Relaxed structures: C2/m Ga2O3(100) on R-3m CuGaO2(01-12)

1 cell of Ga2O3(100) on 1 of CuGaO2(01-12), with [010] along [2-1-10]; the film is strained by +2.9% and −2.6% in the plane and −0.1% along its normal. The learned potential PET-MAD placed the film on the substrate, for up to three pairs of terminations. DFT then relaxed up to 6 Å on each side of the interface, with the rest of the substrate held and the rest of the film rigid, and the same atoms of each slab alone.

The interface (9 Cu, 25 Ga and 42 O atoms), relaxed in r2SCAN+rVV10:
76
Lattice="2.96 0 0 0 5.9763 0 0 0 57.6" pbc="T T F"
O 2.959 1.851 6.735
Cu 0.001 0.082 7.304
Ga 1.479 2.864 7.322
O 0.001 4.229 7.689
O 1.481 2.615 9.239
Cu 1.483 0.838 9.74
Ga 0 3.848 9.673
O 1.481 5.037 10.213
O 0 3.352 11.612
Cu 0 1.578 12.141
Ga 1.48 4.566 12.141
O 0 5.78 12.671
O 1.48 4.085 14.068
Cu 1.48 2.311 14.598
Ga 0 5.299 14.598
O 1.48 0.537 15.127
O 0 4.818 16.525
Ga 1.48 0.056 17.054
Cu 0 3.044 17.054
O 0 1.27 17.583
O 1.48 5.551 18.981
Ga 0 0.789 19.51
Cu 1.48 3.777 19.51
O 1.48 2.003 20.04
O 0 0.308 21.437
Ga 1.48 1.522 21.967
Cu 0 4.51 21.967
O 0 2.736 22.483
O 1.48 1.053 23.891
Ga 0 2.277 24.411
Cu 1.48 5.248 24.406
O 1.48 3.466 24.921
O 2.96 1.807 26.374
Cu 2.959 5.964 26.624
Ga 1.479 3.017 26.878
O 2.959 4.229 27.256
O 1.479 2.84 28.929
Ga 2.959 4.333 29.203
O 1.479 5.583 29.177
Ga 1.478 1.274 29.955
O 2.958 1.321 31.022
O 2.958 4.146 31.115
Ga 1.478 4.216 32.188
Ga 2.958 1.144 32.935
O 1.478 5.867 33.011
O 1.478 2.58 33.114
O 2.959 1.344 34.923
O 0 4.052 35.008
Ga 1.479 2.8 35.095
Ga 2.958 5.693 35.864
O 1.478 5.74 36.94
O 1.478 2.661 37.019
Ga 2.958 2.706 38.095
O 2.957 4.348 38.949
Ga 1.477 5.6 38.865
O 2.957 1.081 39.037
O 1.48 2.552 40.941
O 1.479 5.82 40.857
Ga 2.959 1.3 41.028
Ga 1.478 4.193 41.798
O 2.958 4.24 42.873
O 2.958 1.161 42.953
Ga 1.478 1.206 44.028
Ga 2.957 4.1 44.798
O 1.476 2.847 44.882
O 1.477 5.557 44.97
O 2.953 4.32 46.78
O 2.954 1.002 46.852
Ga 1.474 5.742 46.993
Ga 2.955 2.658 47.64
O 1.475 2.699 48.693
O 1.477 5.634 48.941
Ga 2.958 5.643 50.036
Ga 1.476 2.667 50.584
O 2.956 1.377 50.844
O 2.958 3.948 50.876

The strained slab of C2/m Ga2O3(100) alone (16 Ga and 24 O atoms), relaxed in r2SCAN+rVV10:
40
Lattice="2.96 0 0 0 5.9763 0 0 0 35.84" pbc="T T F"
O 1.48 2.955 7.012
O 1.48 5.526 7.033
Ga 2.96 4.237 7.288
Ga 1.48 1.258 7.839
O 2.96 1.269 8.934
O 2.96 4.209 9.177
Ga 1.48 4.248 10.23
Ga 2.96 1.164 10.88
O 1.48 5.904 11.018
O 1.48 2.582 11.081
O 2.959 1.351 12.894
O 0 4.059 12.978
Ga 1.48 2.807 13.065
Ga 2.958 5.699 13.835
O 1.478 5.746 14.911
O 1.478 2.668 14.99
Ga 2.958 2.713 16.065
Ga 1.477 5.606 16.835
O 2.957 4.354 16.919
O 2.957 1.087 17.007
O 1.479 5.827 18.827
O 1.48 2.559 18.911
Ga 0 1.307 18.998
Ga 1.478 4.199 19.768
O 2.958 4.246 20.844
O 2.958 1.168 20.923
Ga 1.478 1.213 21.998
Ga 2.957 4.106 22.769
O 1.477 2.854 22.852
O 1.477 5.563 22.941
O 2.955 1.009 24.822
O 2.954 4.327 24.751
Ga 1.474 5.749 24.964
Ga 2.956 2.665 25.611
O 1.476 2.705 26.663
O 1.478 5.641 26.911
Ga 2.958 5.65 28.007
Ga 1.476 2.674 28.554
O 2.957 1.383 28.815
O 2.958 3.955 28.846
